Relaxed structures from a DFT study of Pb at the Σ5 (310)[001] symmetric tilt grain boundary in fcc Cu

They can include metastable forms and reference structures, such as a clean host or a free molecule. Learned potentials proposed many of the starting structures, and made any amorphous part.

A periodic cell (Cu160Pb), relaxed in r2SCAN with the first 24 atoms held:
161
Lattice="7.1513 5.6536 0 -7.1513 5.6536 0 0 0 23.2678" pbc="T T T"
Cu 0.894 0.896 0
Cu -4.469 4.713 0
Cu -0.894 4.713 0
Cu 2.682 4.714 0
Cu -2.682 6.549 0
Cu 0.894 6.549 0
Cu 4.47 6.549 0
Cu -0.894 10.367 0
Cu -2.681 3.13 1.147
Cu 0.894 3.131 1.147
Cu -2.682 8.784 1.147
Cu 0.894 8.784 1.147
Cu -0.894 1.404 1.563
Cu -4.469 7.059 1.563
Cu -0.894 7.058 1.563
Cu 2.682 7.058 1.563
Cu -0.894 1.404 21.704
Cu -4.469 7.059 21.704
Cu -0.894 7.058 21.704
Cu 2.682 7.058 21.704
Cu -2.681 3.13 22.12
Cu 0.894 3.131 22.12
Cu -2.682 8.784 22.12
Cu 0.894 8.784 22.12
Cu -6.261 5.34 2.077
Cu -2.679 5.341 2.078
Cu 0.897 5.34 2.081
Cu 4.468 5.34 2.08
Cu -4.469 3.669 2.683
Cu -0.891 3.669 2.684
Cu 2.683 3.668 2.688
Cu -0.896 9.323 2.685
Cu 0.895 1.914 3.261
Cu -2.682 7.569 3.262
Cu 0.895 7.566 3.265
Cu 4.469 7.565 3.265
Cu -4.469 5.883 3.783
Cu -0.89 5.88 3.794
Cu 2.683 5.878 3.801
Cu 6.255 5.88 3.795
Cu -2.678 4.178 4.342
Cu 0.892 9.832 4.342
Cu 0.899 4.176 4.356
Cu 4.467 4.176 4.356
Cu -0.888 2.467 4.921
Cu 2.683 2.467 4.93
Cu -0.896 8.12 4.921
Cu 2.684 8.12 4.919
Cu 0.901 0.757 5.475
Cu -2.686 6.411 5.475
Cu 0.896 6.405 5.489
Cu 4.472 6.405 5.489
Cu -4.466 4.715 6.007
Cu -0.893 4.706 6.031
Cu -0.889 10.36 6.031
Cu 2.684 4.705 6.054
Cu -2.676 3 6.578
Cu 0.897 2.994 6.608
Cu -2.68 8.648 6.607
Cu 0.894 8.655 6.579
Cu -0.877 1.286 7.152
Cu -4.467 6.941 7.177
Cu -0.903 6.941 7.153
Cu 2.686 6.946 7.159
Cu -6.241 5.246 7.704
Cu -2.689 5.247 7.706
Cu 0.879 5.226 7.73
Cu 4.491 5.226 7.729
Cu -4.464 3.569 8.217
Cu -0.908 3.539 8.264
Cu 2.686 3.524 8.284
Cu -0.87 9.196 8.263
Cu 0.875 7.462 8.802
Cu 4.499 7.461 8.801
Cu 0.885 1.799 8.866
Cu -2.664 7.454 8.865
Cu 2.687 5.742 9.362
Cu -0.938 5.777 9.415
Cu 6.312 5.778 9.414
Cu -4.463 5.804 9.462
Cu -2.726 4.127 9.94
Cu 0.951 9.784 9.938
Cu 0.836 4.018 9.978
Cu 4.535 4.019 9.976
Cu 2.689 7.963 10.296
Cu 2.687 2.336 10.433
Cu -0.929 2.35 10.456
Cu -0.85 8.005 10.455
Cu 0.824 6.212 11.11
Cu 4.549 6.209 11.109
Cu 2.687 4.526 11.446
Cu 0.92 0.887 11.569
Cu -0.989 4.646 11.595
Cu -2.699 6.543 11.57
Cu -0.789 10.296 11.593
Cu -4.462 4.699 11.681
Cu -2.909 2.761 11.974
Cu 1.132 8.419 11.969
Cu 2.685 2.5 12.763
Cu -0.682 2.556 12.794
Cu -1.089 8.207 12.794
Cu 0.95 4.294 13.162
Cu 4.427 4.289 13.16
Pb 2.687 6.454 13.29
Cu -2.613 4.571 13.373
Cu 0.838 10.227 13.372
Cu -0.764 6.048 13.724
Cu 6.136 6.048 13.719
Cu -4.463 6.026 13.801
Cu 0.932 1.985 14.413
Cu -2.564 2.237 14.427
Cu -2.707 7.641 14.411
Cu 0.791 7.891 14.424
Cu 2.687 3.735 14.933
Cu -4.462 3.805 14.918
Cu -0.788 3.819 14.949
Cu -0.988 9.475 14.948
Cu 0.944 5.49 15.477
Cu 4.429 5.491 15.476
Cu -6.28 5.455 15.575
Cu -2.644 5.455 15.574
Cu -0.886 1.484 16.067
Cu -4.462 7.113 16.101
Cu -0.889 7.141 16.065
Cu 2.687 7.203 16.067
Cu 0.919 3.178 16.642
Cu -2.697 8.834 16.642
Cu -2.656 3.203 16.662
Cu 0.879 8.856 16.661
Cu -4.464 4.858 17.218
Cu -0.855 4.874 17.214
Cu 2.684 4.879 17.188
Cu -0.924 10.527 17.212
Cu 0.908 6.562 17.748
Cu 4.463 6.562 17.748
Cu 0.892 0.899 17.78
Cu -2.668 6.553 17.779
Cu -0.883 2.595 18.325
Cu 2.685 2.594 18.336
Cu -0.899 8.249 18.325
Cu 2.684 8.255 18.332
Cu -2.67 4.287 18.909
Cu 0.906 4.284 18.905
Cu 4.462 4.285 18.905
Cu 0.887 9.94 18.907
Cu -4.467 5.963 19.462
Cu -0.881 5.968 19.46
Cu 2.683 5.969 19.455
Cu 6.249 5.968 19.458
Cu 0.895 1.985 19.997
Cu -2.68 7.637 19.997
Cu 0.895 7.64 19.988
Cu 4.472 7.64 19.988
Cu -4.469 3.723 20.586
Cu -0.891 3.722 20.585
Cu 2.683 3.724 20.589
Cu -0.896 9.376 20.585
Cu -6.258 5.371 21.179
Cu -2.678 5.37 21.18
Cu 0.897 5.37 21.18
Cu 4.468 5.37 21.18

A periodic cell (Cu160), relaxed in r2SCAN with the first 24 atoms held:
160
Lattice="7.1513 5.6536 0 -7.1513 5.6536 0 0 0 23.2678" pbc="T T T"
Cu 0.894 0.896 0
Cu -4.469 4.713 0
Cu -0.894 4.713 0
Cu 2.682 4.714 0
Cu -2.682 6.549 0
Cu 0.894 6.549 0
Cu 4.47 6.549 0
Cu -0.894 10.367 0
Cu -2.681 3.13 1.147
Cu 0.894 3.131 1.147
Cu -2.682 8.784 1.147
Cu 0.894 8.784 1.147
Cu -0.894 1.404 1.563
Cu -4.469 7.059 1.563
Cu -0.894 7.058 1.563
Cu 2.682 7.058 1.563
Cu -0.894 1.404 21.704
Cu -4.469 7.059 21.704
Cu -0.894 7.058 21.704
Cu 2.682 7.058 21.704
Cu -2.681 3.13 22.12
Cu 0.894 3.131 22.12
Cu -2.682 8.784 22.12
Cu 0.894 8.784 22.12
Cu 4.478 5.35 2.099
Cu -6.251 5.35 2.1
Cu -2.675 5.351 2.097
Cu 0.903 5.35 2.097
Cu -4.463 3.684 2.705
Cu -0.887 3.685 2.705
Cu 2.69 3.683 2.707
Cu -0.886 9.336 2.709
Cu 0.904 1.941 3.285
Cu -2.67 7.593 3.288
Cu 0.905 7.591 3.287
Cu 4.48 7.593 3.287
Cu -4.455 5.913 3.826
Cu -0.879 5.913 3.824
Cu 2.697 5.911 3.826
Cu 6.273 5.912 3.826
Cu -2.667 4.22 4.386
Cu 0.91 4.217 4.388
Cu 4.488 4.213 4.39
Cu 0.911 9.867 4.393
Cu -0.874 2.518 4.965
Cu 2.7 2.514 4.969
Cu -0.867 8.162 4.974
Cu 2.699 8.165 4.965
Cu 0.917 0.812 5.527
Cu -2.657 6.467 5.534
Cu 0.918 6.46 5.533
Cu 4.494 6.46 5.53
Cu -4.448 4.769 6.091
Cu -0.867 4.779 6.088
Cu 2.708 4.767 6.089
Cu -0.863 10.416 6.088
Cu -2.66 3.072 6.639
Cu 0.918 3.072 6.657
Cu -2.65 8.715 6.655
Cu 0.932 8.711 6.677
Cu -0.858 1.362 7.218
Cu -4.446 7.026 7.233
Cu -0.844 7.024 7.248
Cu 2.712 7.013 7.225
Cu -6.224 5.324 7.781
Cu -2.661 5.332 7.782
Cu 0.933 5.329 7.806
Cu 4.513 5.31 7.789
Cu -0.877 3.645 8.32
Cu 2.72 3.641 8.336
Cu -0.85 9.283 8.344
Cu -4.42 3.625 8.361
Cu 0.909 1.895 8.924
Cu -2.642 7.557 8.921
Cu 4.513 7.553 8.871
Cu 0.994 7.553 8.995
Cu -4.445 5.906 9.517
Cu -0.873 5.878 9.492
Cu 2.762 5.883 9.508
Cu 6.293 5.888 9.523
Cu 0.908 4.132 10.045
Cu 0.953 9.861 9.996
Cu -2.687 4.236 10.056
Cu 4.543 4.173 10.071
Cu -0.926 2.468 10.468
Cu 2.721 2.465 10.476
Cu -0.852 8.083 10.508
Cu 2.95 8.06 10.629
Cu 0.898 6.257 11.34
Cu 0.899 0.997 11.629
Cu -0.935 4.696 11.613
Cu 2.741 4.692 11.591
Cu -2.705 6.537 11.595
Cu 4.605 6.461 11.619
Cu -4.511 4.743 11.667
Cu -0.791 10.342 11.651
Cu 1.139 8.455 11.998
Cu -0.913 2.549 12.768
Cu 2.739 2.546 12.779
Cu -1.094 8.206 12.828
Cu 0.906 4.27 13.149
Cu -2.705 4.265 13.178
Cu 4.433 4.357 13.225
Cu 0.86 10.242 13.391
Cu 2.59 6.143 13.554
Cu -0.913 5.976 13.704
Cu 6.149 6.043 13.745
Cu -4.393 6.013 13.754
Cu 0.902 1.97 14.302
Cu 0.843 7.735 14.318
Cu 4.375 7.687 14.267
Cu -2.718 7.683 14.438
Cu -4.497 3.733 14.852
Cu -0.897 3.728 14.891
Cu 2.646 3.772 14.903
Cu -0.94 9.45 14.953
Cu 0.88 5.443 15.405
Cu 4.392 5.465 15.45
Cu -2.684 5.398 15.456
Cu -6.272 5.474 15.566
Cu -0.932 1.47 16.012
Cu -0.904 7.116 16.018
Cu 2.632 7.123 15.976
Cu -4.486 7.124 16.055
Cu -2.712 3.141 16.567
Cu 0.876 3.153 16.584
Cu -2.71 8.841 16.629
Cu 0.877 8.822 16.597
Cu -0.902 4.842 17.148
Cu -4.472 4.845 17.166
Cu 2.643 4.859 17.166
Cu -0.928 10.526 17.189
Cu -2.686 6.537 17.716
Cu 0.875 6.534 17.712
Cu 4.434 6.538 17.72
Cu 0.877 0.899 17.76
Cu -0.916 2.574 18.282
Cu 2.667 2.584 18.306
Cu -0.905 8.237 18.289
Cu 2.664 8.225 18.281
Cu -2.689 4.264 18.856
Cu 0.875 4.265 18.87
Cu 4.451 4.278 18.886
Cu 0.885 9.929 18.868
Cu -4.471 5.956 19.434
Cu -0.903 5.954 19.427
Cu 2.662 5.956 19.437
Cu 6.24 5.96 19.445
Cu 0.884 1.978 19.985
Cu -2.686 7.63 19.972
Cu 0.883 7.63 19.969
Cu 4.457 7.629 19.973
Cu -4.474 3.708 20.557
Cu -0.903 3.708 20.559
Cu 2.672 3.712 20.569
Cu -0.898 9.366 20.564
Cu -6.258 5.365 21.164
Cu -2.685 5.364 21.16
Cu 0.884 5.365 21.164
Cu 4.461 5.366 21.171

A slab (Cu159Pb), relaxed in r2SCAN with the first 24 atoms held:
160
Lattice="7.1513 5.6536 0 -7.1513 5.6536 0 0 0 35.08" pbc="T T F"
Cu -0.896 1.426 16.55
Cu -4.472 7.081 16.55
Cu -0.896 7.08 16.55
Cu 2.679 7.08 16.55
Cu -2.684 3.153 16.962
Cu 0.891 3.153 16.962
Cu -2.684 8.807 16.962
Cu 0.891 8.807 16.962
Cu 0.891 0.918 18.105
Cu -4.472 4.739 18.09
Cu -0.896 4.739 18.09
Cu 2.679 4.74 18.09
Cu -2.684 6.572 18.105
Cu 0.891 6.572 18.105
Cu 4.467 6.572 18.105
Cu -0.896 10.393 18.09
Cu -2.684 3.146 19.253
Cu 0.891 3.147 19.253
Cu -2.684 8.8 19.253
Cu 0.891 8.8 19.253
Cu -0.896 1.416 19.671
Cu -4.472 7.071 19.671
Cu -0.896 7.07 19.671
Cu 2.679 7.07 19.671
Cu -4.465 4.875 6.496
Cu -0.89 4.874 6.498
Cu 2.686 4.875 6.496
Cu -0.89 10.528 6.497
Cu 0.899 0.874 7
Cu -2.678 6.528 7.001
Cu 0.898 6.528 7.001
Cu 4.473 6.528 7
Cu -0.89 2.561 7.478
Cu 2.686 2.561 7.477
Cu -0.89 8.215 7.476
Cu 2.685 8.215 7.477
Cu -2.678 4.227 8.013
Cu 0.899 4.228 8.012
Cu 4.473 4.228 8.012
Cu 0.898 9.881 8.012
Cu -4.466 5.982 8.636
Cu -0.89 5.982 8.636
Cu 2.685 5.982 8.635
Cu 6.261 5.982 8.635
Cu 0.897 2.028 9.193
Cu -2.679 7.682 9.194
Cu 0.897 7.682 9.194
Cu 4.472 7.682 9.193
Cu -0.892 9.364 9.75
Cu -4.467 3.711 9.751
Cu -0.892 3.71 9.751
Cu 2.684 3.711 9.751
Cu -6.255 5.393 10.312
Cu -2.68 5.393 10.313
Cu 0.896 5.393 10.312
Cu 4.472 5.393 10.312
Cu -0.892 1.437 10.883
Cu -4.467 7.091 10.884
Cu -0.892 7.09 10.885
Cu 2.683 7.09 10.883
Cu -2.681 3.133 11.454
Cu 0.896 3.133 11.454
Cu -2.68 8.787 11.455
Cu 0.895 8.787 11.454
Cu -4.468 4.828 12.019
Cu -0.892 4.828 12.018
Cu 2.684 4.828 12.019
Cu -0.892 10.482 12.016
Cu 0.895 0.863 12.578
Cu -2.681 6.517 12.578
Cu 0.895 6.517 12.578
Cu 4.47 6.516 12.578
Cu -0.893 2.562 13.143
Cu 2.682 2.563 13.145
Cu -0.894 8.217 13.146
Cu 2.682 8.216 13.144
Cu -2.683 4.261 13.718
Cu 0.893 4.262 13.718
Cu 4.469 4.262 13.72
Cu 0.893 9.915 13.719
Cu -4.471 5.955 14.286
Cu -0.896 5.955 14.285
Cu 2.68 5.955 14.286
Cu 6.256 5.954 14.283
Cu 0.891 1.978 14.824
Cu -2.684 7.631 14.824
Cu 0.892 7.631 14.824
Cu 4.468 7.63 14.824
Cu -4.472 3.717 15.403
Cu -0.896 3.717 15.403
Cu 2.679 3.717 15.404
Cu -0.896 9.371 15.405
Cu -6.26 5.379 16.006
Cu -2.683 5.379 16.006
Cu 0.892 5.378 16.007
Cu 4.468 5.379 16.007
Cu -6.259 5.373 20.201
Cu -2.686 5.373 20.199
Cu 0.892 5.373 20.2
Cu 4.465 5.373 20.202
Cu -4.472 3.713 20.803
Cu -0.897 3.711 20.802
Cu 2.678 3.712 20.804
Cu -0.896 9.364 20.809
Cu 0.891 1.971 21.392
Cu -2.681 7.623 21.393
Cu 0.89 7.623 21.394
Cu 4.469 7.624 21.392
Cu -4.468 5.947 21.934
Cu -0.895 5.944 21.93
Cu 2.679 5.947 21.934
Cu 6.257 5.946 21.932
Cu -2.68 4.257 22.489
Cu 0.892 4.257 22.488
Cu 4.47 4.254 22.486
Cu 0.893 9.907 22.486
Cu -0.893 2.561 23.071
Cu 2.683 2.559 23.065
Cu -0.894 8.212 23.077
Cu 2.681 8.213 23.064
Cu 0.894 0.857 23.635
Cu -2.676 6.515 23.641
Cu 0.888 6.516 23.641
Cu 4.47 6.511 23.634
Cu -4.469 4.82 24.19
Cu -0.894 4.823 24.2
Cu 2.682 4.819 24.191
Cu -0.893 10.473 24.196
Cu -2.682 3.12 24.759
Cu 0.896 3.12 24.76
Cu -2.678 8.782 24.764
Cu 0.891 8.783 24.765
Cu -0.893 1.429 25.334
Cu -4.464 7.094 25.328
Cu 2.679 7.093 25.327
Cu -0.893 7.1 25.353
Cu -6.253 5.41 25.89
Cu -2.682 5.404 25.886
Cu 0.895 5.403 25.885
Cu 4.467 5.409 25.89
Cu -4.468 3.71 26.437
Cu -0.893 3.695 26.432
Cu 2.685 3.711 26.436
Cu -0.891 9.364 26.47
Cu 0.904 1.949 27.07
Cu -2.662 7.622 27.062
Cu 0.882 7.621 27.06
Cu 4.466 7.603 27.069
Cu -0.891 5.905 27.594
Cu 6.26 5.944 27.608
Cu -4.444 5.955 27.596
Cu 2.663 5.954 27.594
Cu -2.684 4.244 28.076
Cu 0.902 4.245 28.076
Cu 4.444 4.299 28.089
Cu 0.927 9.953 28.089
Cu -0.891 2.602 28.577
Cu 2.697 2.607 28.58
Cu 2.672 8.259 28.58
Pb -0.887 8.163 29.198

A slab (Cu160Pb), relaxed in r2SCAN with the first 24 atoms held:
161
Lattice="7.1513 5.6536 0 -7.1513 5.6536 0 0 0 35.08" pbc="T T F"
Cu -0.896 1.426 16.55
Cu -4.472 7.081 16.55
Cu -0.896 7.08 16.55
Cu 2.679 7.08 16.55
Cu -2.684 3.153 16.962
Cu 0.891 3.153 16.962
Cu -2.684 8.807 16.962
Cu 0.891 8.807 16.962
Cu 0.891 0.918 18.105
Cu -4.472 4.739 18.09
Cu -0.896 4.739 18.09
Cu 2.679 4.74 18.09
Cu -2.684 6.572 18.105
Cu 0.891 6.572 18.105
Cu 4.467 6.572 18.105
Cu -0.896 10.393 18.09
Cu -2.684 3.146 19.253
Cu 0.891 3.147 19.253
Cu -2.684 8.8 19.253
Cu 0.891 8.8 19.253
Cu -0.896 1.416 19.671
Cu -4.472 7.071 19.671
Cu -0.896 7.07 19.671
Cu 2.679 7.07 19.671
Pb 0.904 3.085 5.404
Cu -4.453 4.861 6.494
Cu -0.913 4.873 6.468
Cu 2.713 4.873 6.469
Cu -0.902 10.514 6.492
Cu 0.899 0.842 6.952
Cu -2.672 6.518 6.997
Cu 0.899 6.527 6.984
Cu 4.47 6.52 6.996
Cu 2.72 2.549 7.459
Cu -0.919 2.551 7.459
Cu -0.895 8.205 7.477
Cu 2.692 8.207 7.476
Cu -2.682 4.229 8.025
Cu 4.48 4.229 8.026
Cu 0.897 9.871 8.01
Cu 0.899 4.265 8.059
Cu -4.47 5.973 8.635
Cu -0.9 5.983 8.637
Cu 2.694 5.984 8.638
Cu 6.264 5.973 8.633
Cu 0.897 2.024 9.174
Cu -2.682 7.674 9.198
Cu 0.897 7.666 9.188
Cu 4.476 7.676 9.198
Cu -0.895 3.706 9.75
Cu 2.688 3.706 9.749
Cu -4.469 3.699 9.752
Cu -0.89 9.353 9.753
Cu -6.255 5.391 10.301
Cu -2.681 5.389 10.317
Cu 0.896 5.392 10.319
Cu 4.473 5.39 10.318
Cu -0.887 1.435 10.875
Cu -4.472 7.089 10.875
Cu -0.889 7.086 10.893
Cu 2.682 7.087 10.891
Cu 0.895 3.13 11.446
Cu 0.895 8.784 11.448
Cu -2.682 3.129 11.456
Cu -2.679 8.784 11.457
Cu -4.471 4.827 12.017
Cu -0.894 4.824 12.018
Cu 2.683 4.825 12.018
Cu -0.89 10.481 12.015
Cu 0.894 0.86 12.576
Cu -2.685 6.518 12.577
Cu 0.894 6.516 12.584
Cu 4.473 6.517 12.576
Cu -0.893 2.561 13.142
Cu 2.68 2.561 13.142
Cu -0.893 8.218 13.147
Cu 2.68 8.217 13.149
Cu -2.683 4.261 13.718
Cu 0.893 4.261 13.714
Cu 4.468 4.261 13.717
Cu 0.892 9.913 13.719
Cu -4.472 5.954 14.284
Cu -0.899 5.953 14.282
Cu 2.683 5.954 14.284
Cu 6.255 5.954 14.285
Cu 0.892 1.978 14.822
Cu -2.684 7.631 14.825
Cu 0.891 7.63 14.826
Cu 4.468 7.631 14.825
Cu -4.471 3.719 15.405
Cu -0.896 3.716 15.402
Cu 2.679 3.716 15.404
Cu -0.897 9.373 15.405
Cu -6.259 5.38 16.004
Cu -2.683 5.379 16.007
Cu 0.892 5.379 16.002
Cu 4.468 5.378 16.007
Cu -6.26 5.372 20.2
Cu -2.684 5.373 20.199
Cu 0.891 5.374 20.202
Cu 4.467 5.373 20.199
Cu -4.472 3.712 20.801
Cu -0.896 3.714 20.802
Cu 2.679 3.714 20.801
Cu -0.896 9.366 20.801
Cu 0.893 1.97 21.392
Cu -2.683 7.623 21.392
Cu 0.892 7.623 21.393
Cu 4.468 7.623 21.392
Cu -4.47 5.944 21.931
Cu -0.895 5.945 21.932
Cu 2.682 5.945 21.933
Cu 6.257 5.944 21.931
Cu -2.682 4.255 22.487
Cu 0.894 4.255 22.489
Cu 4.47 4.255 22.488
Cu 0.894 9.909 22.487
Cu -0.893 2.56 23.066
Cu 2.682 2.56 23.066
Cu -0.894 8.213 23.066
Cu 2.682 8.213 23.066
Cu 0.894 0.859 23.636
Cu -2.682 6.513 23.636
Cu 0.894 6.513 23.637
Cu 4.47 6.513 23.636
Cu -4.47 4.821 24.195
Cu -0.894 4.821 24.195
Cu 2.681 4.821 24.195
Cu -0.894 10.475 24.195
Cu -2.682 3.126 24.762
Cu 0.894 3.126 24.762
Cu -2.682 8.78 24.762
Cu 0.894 8.78 24.761
Cu -0.893 1.44 25.332
Cu -4.469 7.094 25.332
Cu -0.894 7.094 25.332
Cu 2.683 7.094 25.332
Cu -6.257 5.412 25.891
Cu -2.681 5.411 25.891
Cu 0.894 5.411 25.892
Cu 4.47 5.411 25.891
Cu -4.468 3.712 26.442
Cu -0.892 3.711 26.442
Cu 2.683 3.712 26.442
Cu -0.892 9.365 26.442
Cu 0.897 1.956 27.067
Cu -2.679 7.611 27.066
Cu 0.896 7.611 27.066
Cu 4.472 7.61 27.066
Cu -4.467 5.944 27.606
Cu -0.892 5.944 27.606
Cu 2.683 5.944 27.606
Cu 6.259 5.944 27.606
Cu -2.679 4.255 28.078
Cu 0.897 4.255 28.079
Cu 4.472 4.256 28.079
Cu 0.897 9.91 28.078
Cu -0.891 2.602 28.58
Cu 2.684 2.603 28.581
Cu -0.892 8.257 28.58
Cu 2.684 8.257 28.58

A slab (Cu159Pb), relaxed in r2SCAN with the first 24 atoms held:
160
Lattice="7.1513 5.6536 0 -7.1513 5.6536 0 0 0 35.08" pbc="T T F"
Cu -0.896 1.426 16.55
Cu -4.472 7.081 16.55
Cu -0.896 7.08 16.55
Cu 2.679 7.08 16.55
Cu -2.684 3.153 16.962
Cu 0.891 3.153 16.962
Cu -2.684 8.807 16.962
Cu 0.891 8.807 16.962
Cu 0.891 0.918 18.105
Cu -4.472 4.739 18.09
Cu -0.896 4.739 18.09
Cu 2.679 4.74 18.09
Cu -2.684 6.572 18.105
Cu 0.891 6.572 18.105
Cu 4.467 6.572 18.105
Cu -0.896 10.393 18.09
Cu -2.684 3.146 19.253
Cu 0.891 3.147 19.253
Cu -2.684 8.8 19.253
Cu 0.891 8.8 19.253
Cu -0.896 1.416 19.671
Cu -4.472 7.071 19.671
Cu -0.896 7.07 19.671
Cu 2.679 7.07 19.671
Pb -2.678 6.763 6.151
Cu -4.533 4.802 6.482
Cu -0.822 4.804 6.484
Cu 2.666 4.889 6.501
Cu -0.871 10.542 6.499
Cu 0.909 0.874 7.003
Cu 0.888 6.528 7.005
Cu 4.474 6.531 7.007
Cu -0.877 2.546 7.493
Cu 2.641 2.603 7.489
Cu 2.674 8.2 7.494
Cu -0.845 8.258 7.489
Cu -2.678 4.224 7.99
Cu 4.474 4.236 8.013
Cu 0.896 4.237 8.052
Cu 0.901 9.892 8.051
Cu -4.435 5.984 8.614
Cu -0.92 5.984 8.616
Cu 2.682 5.979 8.645
Cu 6.264 5.978 8.644
Cu 0.903 2.017 9.207
Cu -2.678 7.667 9.156
Cu 0.892 7.671 9.208
Cu 4.473 7.678 9.2
Cu -4.462 3.709 9.751
Cu -0.896 3.708 9.75
Cu 2.69 3.707 9.761
Cu -0.896 9.361 9.761
Cu -6.246 5.395 10.318
Cu -2.679 5.394 10.291
Cu 0.888 5.395 10.318
Cu 4.473 5.391 10.316
Cu -0.891 1.434 10.889
Cu -4.46 7.088 10.883
Cu -0.898 7.09 10.884
Cu 2.685 7.089 10.89
Cu -2.68 8.78 11.449
Cu -2.679 3.136 11.454
Cu 0.897 3.132 11.457
Cu 0.896 8.787 11.458
Cu -4.463 4.827 12.015
Cu -0.897 4.827 12.015
Cu 2.681 4.829 12.02
Cu -0.89 10.482 12.02
Cu 0.898 0.863 12.582
Cu -2.681 6.513 12.573
Cu 0.892 6.517 12.581
Cu 4.471 6.518 12.579
Cu -0.894 2.564 13.145
Cu 2.683 2.563 13.147
Cu -0.895 8.216 13.147
Cu 2.682 8.218 13.145
Cu -2.683 4.261 13.723
Cu 0.893 4.263 13.716
Cu 4.469 4.262 13.713
Cu 0.893 9.916 13.718
Cu -4.469 5.954 14.284
Cu -0.897 5.953 14.283
Cu 2.681 5.955 14.285
Cu 6.255 5.955 14.286
Cu 0.892 1.979 14.824
Cu -2.683 7.631 14.821
Cu 0.893 7.632 14.824
Cu 4.467 7.631 14.825
Cu -4.472 3.718 15.405
Cu -0.895 3.718 15.404
Cu 2.679 3.72 15.405
Cu -0.896 9.373 15.404
Cu -6.257 5.38 16.004
Cu -2.683 5.38 16.008
Cu 0.891 5.38 16.004
Cu 4.468 5.378 16.006
Cu -6.261 5.373 20.2
Cu -2.684 5.373 20.199
Cu 0.892 5.373 20.201
Cu 4.467 5.374 20.2
Cu -4.472 3.714 20.8
Cu -0.896 3.713 20.801
Cu 2.679 3.713 20.802
Cu -0.896 9.367 20.802
Cu 0.893 1.97 21.392
Cu -2.683 7.623 21.392
Cu 0.892 7.623 21.392
Cu 4.468 7.624 21.393
Cu -4.47 5.944 21.93
Cu -0.894 5.944 21.931
Cu 2.682 5.944 21.932
Cu 6.257 5.945 21.933
Cu -2.682 4.255 22.488
Cu 0.894 4.255 22.488
Cu 4.47 4.255 22.488
Cu 0.894 9.909 22.488
Cu -0.893 2.56 23.066
Cu 2.682 2.56 23.067
Cu -0.893 8.213 23.067
Cu 2.682 8.213 23.066
Cu 0.894 0.859 23.636
Cu -2.682 6.513 23.636
Cu 0.893 6.512 23.636
Cu 4.469 6.513 23.637
Cu -4.47 4.821 24.195
Cu -0.895 4.821 24.195
Cu 2.681 4.822 24.195
Cu -0.895 10.476 24.195
Cu -2.682 3.126 24.761
Cu 0.894 3.127 24.763
Cu -2.682 8.78 24.762
Cu 0.893 8.78 24.762
Cu -0.893 1.441 25.332
Cu -4.469 7.094 25.332
Cu -0.893 7.094 25.332
Cu 2.682 7.094 25.332
Cu -6.257 5.411 25.891
Cu -2.682 5.411 25.891
Cu 0.894 5.411 25.892
Cu 4.47 5.411 25.892
Cu -4.468 3.712 26.442
Cu -0.893 3.712 26.442
Cu 2.684 3.712 26.442
Cu -0.892 9.365 26.442
Cu 0.897 1.957 27.067
Cu -2.679 7.611 27.067
Cu 0.897 7.611 27.067
Cu 4.472 7.611 27.066
Cu -4.468 5.944 27.606
Cu -0.892 5.944 27.606
Cu 2.684 5.944 27.606
Cu 6.259 5.944 27.606
Cu -2.679 4.255 28.079
Cu 0.897 4.255 28.079
Cu 4.472 4.256 28.08
Cu 0.897 9.909 28.079
Cu -0.892 2.603 28.581
Cu 2.684 2.603 28.581
Cu -0.891 8.257 28.581
Cu 2.684 8.256 28.581
